Relaxed structures: F-43m CuCl(110) on I-4 Cu2ZnSnS4(100)

3 cells of CuCl(110) on 1 of Cu2ZnSnS4(100), with [001] along [010]; the film is strained by +1.2% and −4.7% in the plane and +1.8% along its normal. The learned potential PET-MAD placed the film on the substrate, for up to three pairs of terminations. DFT then relaxed up to 6 Å on each side of the interface, with the rest of the substrate held and the rest of the film rigid, and the same atoms of each slab alone.

The interface (36 Cl, 54 Cu, 36 S, 9 Sn and 9 Zn atoms), relaxed in r2SCAN+rVV10:
144
Lattice="5.3958 0 0 0 10.7689 0 0 0 61.44" pbc="T T F"
S 1.843 4.797 6.79
S 3.369 6.274 6.894
Sn 2.123 8.341 8.004
Zn 5.387 5.524 8.18
Cu 2.264 3.329 8.379
Cu 0.347 10.395 8.769
S 1.499 1.409 9.312
S 4.068 4.079 9.465
S 4.008 9.297 9.477
S 1.252 6.74 9.688
Cu 2.706 5.37 10.783
Zn 2.773 10.751 10.776
Sn 0.036 2.68 10.867
Cu 5.345 8.118 10.93
S 4.066 6.667 12.135
S 1.294 9.521 12.145
S 1.458 4.083 12.243
S 4.011 1.289 12.261
Cu 0 0 13.54
Cu 2.698 2.692 13.54
Zn 0 5.385 13.54
Sn 2.698 8.077 13.54
S 1.393 1.3 14.811
S 3.968 4.085 14.845
S 4.125 9.469 14.933
S 1.305 6.684 14.968
Zn 2.698 0 16.238
Sn 0 2.692 16.238
Cu 2.698 5.385 16.238
Cu 0 8.077 16.238
S 4.091 6.684 17.509
S 1.27 9.469 17.543
S 1.428 4.085 17.631
S 4.003 1.3 17.666
Cu 0 0 18.936
Cu 2.698 2.692 18.936
Zn 0 5.385 18.936
Sn 2.698 8.077 18.936
S 1.393 1.3 20.206
S 3.968 4.085 20.241
S 4.125 9.469 20.329
S 1.305 6.684 20.363
Zn 2.698 0 21.634
Sn 0 2.692 21.634
Cu 2.698 5.385 21.634
Cu 0 8.077 21.634
S 4.091 6.684 22.904
S 1.27 9.469 22.939
S 1.428 4.085 23.027
S 4.003 1.3 23.061
Cu 0 0 24.332
Cu 2.698 2.692 24.332
Zn 0 5.385 24.332
Sn 2.698 8.077 24.332
S 1.365 1.319 25.59
S 3.977 4.071 25.636
S 4.106 9.486 25.723
S 1.314 6.684 25.751
Cu 2.762 5.431 27.043
Cu 5.385 8.064 27.031
Zn 2.594 10.748 27.034
Sn 0 2.691 27.072
S 4.105 6.719 28.314
S 1.3 9.383 28.343
S 1.426 4.18 28.385
S 3.881 1.341 28.484
Cu 4.89 10.287 29.189
Cu 3.071 3.277 29.507
Zn 0.17 5.693 29.805
Sn 3.117 8.461 29.902
S 4.609 3.846 30.953
Cu 3.044 5.312 31.209
S 1.577 6.909 31.164
Cu 3.883 3.63 33.089
Cl 4.187 8.907 33.127
Cl 3.736 1.452 33.163
Cl 4.004 5.584 33.951
Cu 2.884 10.248 34.245
Cl 1.132 3.204 35.113
Cu 4.621 1.482 35.192
Cl 1.26 7.428 35.247
Cu 0.568 5.343 35.276
Cu 4.731 8.854 35.272
Cl 1.078 10.697 35.441
Cu 2.924 10.588 36.769
Cu 2.263 3.936 36.854
Cu 2.389 6.519 36.886
Cl 3.965 1.76 37.331
Cl 4.13 5.163 37.26
Cl 3.96 8.663 37.368
Cu 0.021 1.613 39.084
Cl 1.48 3.408 39.087
Cu 0.021 5.203 39.084
Cl 1.48 6.998 39.087
Cu 0.021 8.792 39.084
Cl 1.48 10.587 39.087
Cl 4.178 1.613 41.005
Cu 2.719 3.408 41.002
Cl 4.178 5.203 41.005
Cu 2.719 6.997 41.002
Cl 4.178 8.792 41.005
Cu 2.719 10.587 41.002
Cu 0.021 1.613 42.921
Cl 1.48 3.408 42.923
Cu 0.021 5.203 42.921
Cl 1.48 6.998 42.923
Cu 0.021 8.792 42.921
Cl 1.48 10.587 42.923
Cl 4.178 1.613 44.842
Cu 2.719 3.408 44.839
Cl 4.178 5.203 44.842
Cu 2.719 6.997 44.839
Cl 4.178 8.792 44.842
Cu 2.719 10.587 44.839
Cu 0.021 1.613 46.757
Cl 1.48 3.408 46.76
Cu 0.021 5.203 46.757
Cl 1.48 6.998 46.76
Cu 0.021 8.792 46.757
Cl 1.48 10.587 46.76
Cl 4.178 1.613 48.678
Cu 2.719 3.408 48.676
Cl 4.178 5.203 48.678
Cu 2.719 6.997 48.676
Cl 4.178 8.792 48.678
Cu 2.719 10.587 48.676
Cl 1.254 3.411 50.394
Cl 1.254 7.001 50.394
Cl 1.254 10.59 50.394
Cu 5.296 1.607 50.949
Cu 5.296 5.197 50.949
Cu 5.296 8.787 50.949
Cl 3.63 1.641 52.429
Cl 3.63 5.231 52.429
Cl 3.63 8.82 52.429
Cu 1.885 3.439 52.547
Cu 1.885 7.028 52.547
Cu 1.885 10.618 52.547
Cu 0.219 1.633 53.499
Cu 0.219 5.223 53.499
Cu 0.219 8.812 53.499
Cl 1.09 3.43 54.62
Cl 1.09 7.02 54.62
Cl 1.09 10.609 54.62

The strained slab of F-43m CuCl(110) alone (36 Cl and 36 Cu atoms), relaxed in r2SCAN+rVV10:
72
Lattice="5.3958 0 0 0 10.7689 0 0 0 34.56" pbc="T T F"
Cl 3.772 1.631 6.541
Cl 3.773 5.221 6.54
Cl 3.772 8.812 6.541
Cu 2.894 3.423 7.659
Cu 2.895 7.013 7.66
Cu 2.893 10.603 7.658
Cu 4.554 1.64 8.616
Cu 4.554 5.229 8.616
Cu 4.554 8.819 8.616
Cl 0.91 3.433 8.732
Cl 0.909 7.023 8.733
Cl 0.91 10.612 8.732
Cu 2.583 3.397 10.207
Cu 2.583 6.987 10.207
Cu 2.583 10.576 10.207
Cl 3.939 1.612 10.773
Cl 3.939 5.201 10.773
Cl 3.939 8.791 10.773
Cu 0.014 1.608 12.483
Cl 1.472 3.404 12.486
Cu 0.014 5.198 12.483
Cl 1.472 6.993 12.486
Cu 0.014 8.788 12.483
Cl 1.472 10.583 12.486
Cl 4.17 1.609 14.404
Cu 2.711 3.403 14.402
Cl 4.17 5.198 14.404
Cu 2.711 6.993 14.402
Cl 4.17 8.788 14.404
Cu 2.711 10.582 14.402
Cu 0.014 1.608 16.32
Cl 1.472 3.404 16.323
Cu 0.014 5.198 16.32
Cl 1.472 6.993 16.323
Cu 0.014 8.788 16.32
Cl 1.472 10.583 16.323
Cl 4.17 1.609 18.241
Cu 2.711 3.403 18.238
Cl 4.17 5.198 18.241
Cu 2.711 6.993 18.238
Cl 4.17 8.788 18.241
Cu 2.711 10.582 18.238
Cu 0.014 1.608 20.157
Cl 1.472 3.404 20.16
Cu 0.014 5.198 20.157
Cl 1.472 6.993 20.16
Cu 0.014 8.788 20.157
Cl 1.472 10.583 20.16
Cl 4.17 1.609 22.078
Cu 2.711 3.403 22.075
Cl 4.17 5.198 22.078
Cu 2.711 6.993 22.075
Cl 4.17 8.788 22.078
Cu 2.711 10.582 22.075
Cl 1.247 3.406 23.794
Cl 1.247 6.996 23.794
Cl 1.247 10.586 23.794
Cu 5.288 1.603 24.349
Cu 5.288 5.192 24.349
Cu 5.288 8.782 24.349
Cl 3.622 1.637 25.828
Cl 3.622 5.226 25.828
Cl 3.622 8.816 25.828
Cu 1.877 3.434 25.947
Cu 1.877 7.024 25.947
Cu 1.877 10.613 25.947
Cu 0.211 1.628 26.898
Cu 0.211 5.218 26.898
Cu 0.211 8.808 26.898
Cl 1.083 3.425 28.02
Cl 1.083 7.015 28.02
Cl 1.083 10.605 28.02

The interface (36 Cl, 54 Cu, 36 S, 9 Sn and 9 Zn atoms), relaxed in r2SCAN+rVV10:
144
Lattice="5.3958 0 0 0 10.7689 0 0 0 61.44" pbc="T T F"
S 3.938 6.584 6.849
S 1.429 9.623 6.785
Sn 2.661 8.156 8.098
Zn 5.148 5.97 8.549
Cu 0.255 10.191 8.491
Cu 2.686 2.675 9.316
S 1.24 1.166 9.643
S 4.138 4.163 9.695
S 1.423 6.748 9.793
S 4.058 9.38 9.773
Cu 2.729 5.372 11.07
Cu 0.019 8.05 11.053
Zn 2.709 10.719 11.067
Sn 0.029 2.676 11.158
S 4.102 6.687 12.369
S 1.262 9.462 12.407
S 3.975 1.28 12.532
S 1.463 4.11 12.504
Cu 0 0 13.796
Cu 2.698 2.692 13.796
Zn 0 5.385 13.796
Sn 2.698 8.077 13.796
S 1.393 1.3 15.066
S 3.968 4.085 15.101
S 1.305 6.684 15.223
S 4.125 9.469 15.188
Zn 2.698 0 16.494
Sn 0 2.692 16.494
Cu 2.698 5.385 16.494
Cu 0 8.077 16.494
S 4.091 6.684 17.764
S 1.27 9.469 17.799
S 4.003 1.3 17.921
S 1.428 4.085 17.886
Cu 0 0 19.192
Cu 2.698 2.692 19.192
Zn 0 5.385 19.192
Sn 2.698 8.077 19.192
S 1.393 1.3 20.462
S 3.968 4.085 20.497
S 1.305 6.684 20.619
S 4.125 9.469 20.584
Zn 2.698 0 21.889
Sn 0 2.692 21.889
Cu 2.698 5.385 21.889
Cu 0 8.077 21.889
S 4.091 6.684 23.16
S 1.27 9.469 23.195
S 4.003 1.3 23.317
S 1.428 4.085 23.282
Cu 0 0 24.587
Cu 2.698 2.692 24.587
Zn 0 5.385 24.587
Sn 2.698 8.077 24.587
S 1.435 1.262 25.854
S 3.929 4.104 25.876
S 1.301 6.694 26.022
S 4.12 9.483 25.994
Sn 5.34 2.631 27.212
Cu 2.669 5.353 27.306
Cu 0.028 8.111 27.293
Zn 2.671 10.72 27.352
S 4.043 6.754 28.508
S 1.25 4.131 28.651
S 1.264 9.45 28.69
S 4.116 1.168 28.814
Cu 2.688 2.681 29.181
Zn 0.216 5.88 29.813
Cu 5.103 10.324 30.035
Sn 2.763 8.135 30.16
S 1.741 6.326 31.328
S 3.999 9.425 31.701
Cl 0.83 0.86 33.118
Cu 2.342 9.836 33.072
Cl 0.335 4.217 33.159
Cu 1.398 6.181 33.599
Cl 0.82 8.305 34.027
Cu 1.613 2.678 34.297
Cl 3.372 6.091 35.062
Cu 5.295 1.037 35.19
Cl 3.463 10.188 35.228
Cu 5.317 4.341 35.333
Cl 3.51 2.706 35.458
Cu 4.299 8.108 35.546
Cu 1.684 2.68 36.851
Cu 2.489 6.833 36.973
Cu 2.324 9.43 36.983
Cl 0.658 0.724 37.319
Cl 0.543 8.04 37.291
Cl 0.686 4.657 37.368
Cu 4.636 0.884 39.112
Cl 3.178 2.68 39.115
Cu 4.636 4.474 39.112
Cl 3.178 6.269 39.115
Cu 4.636 8.064 39.112
Cl 3.178 9.859 39.115
Cl 0.48 0.885 41.033
Cu 1.938 2.679 41.03
Cl 0.48 4.474 41.033
Cu 1.938 6.269 41.03
Cl 0.48 8.064 41.033
Cu 1.938 9.859 41.03
Cu 4.636 0.884 42.949
Cu 4.636 4.474 42.949
Cu 4.636 8.064 42.949
Cl 3.178 2.68 42.951
Cl 3.178 6.269 42.951
Cl 3.178 9.859 42.951
Cl 0.48 0.885 44.87
Cu 1.938 2.679 44.867
Cl 0.48 4.474 44.87
Cu 1.938 6.269 44.867
Cl 0.48 8.064 44.87
Cu 1.938 9.859 44.867
Cu 4.636 0.884 46.785
Cl 3.178 2.68 46.788
Cu 4.636 4.474 46.785
Cl 3.178 6.269 46.788
Cu 4.636 8.064 46.785
Cl 3.178 9.859 46.788
Cl 0.48 0.885 48.707
Cu 1.938 2.679 48.704
Cl 0.48 4.474 48.707
Cu 1.938 6.269 48.704
Cl 0.48 8.064 48.707
Cu 1.938 9.859 48.704
Cl 3.403 2.682 50.422
Cl 3.403 6.272 50.422
Cl 3.403 9.862 50.422
Cu 4.758 0.879 50.977
Cu 4.758 4.468 50.977
Cu 4.758 8.058 50.977
Cl 1.028 0.913 52.457
Cl 1.028 4.502 52.457
Cl 1.028 8.092 52.457
Cu 2.773 2.71 52.576
Cu 2.773 6.3 52.576
Cu 2.773 9.889 52.576
Cu 4.439 0.904 53.527
Cu 4.439 4.494 53.527
Cu 4.439 8.084 53.527
Cl 3.567 2.701 54.649
Cl 3.567 6.291 54.649
Cl 3.567 9.881 54.649
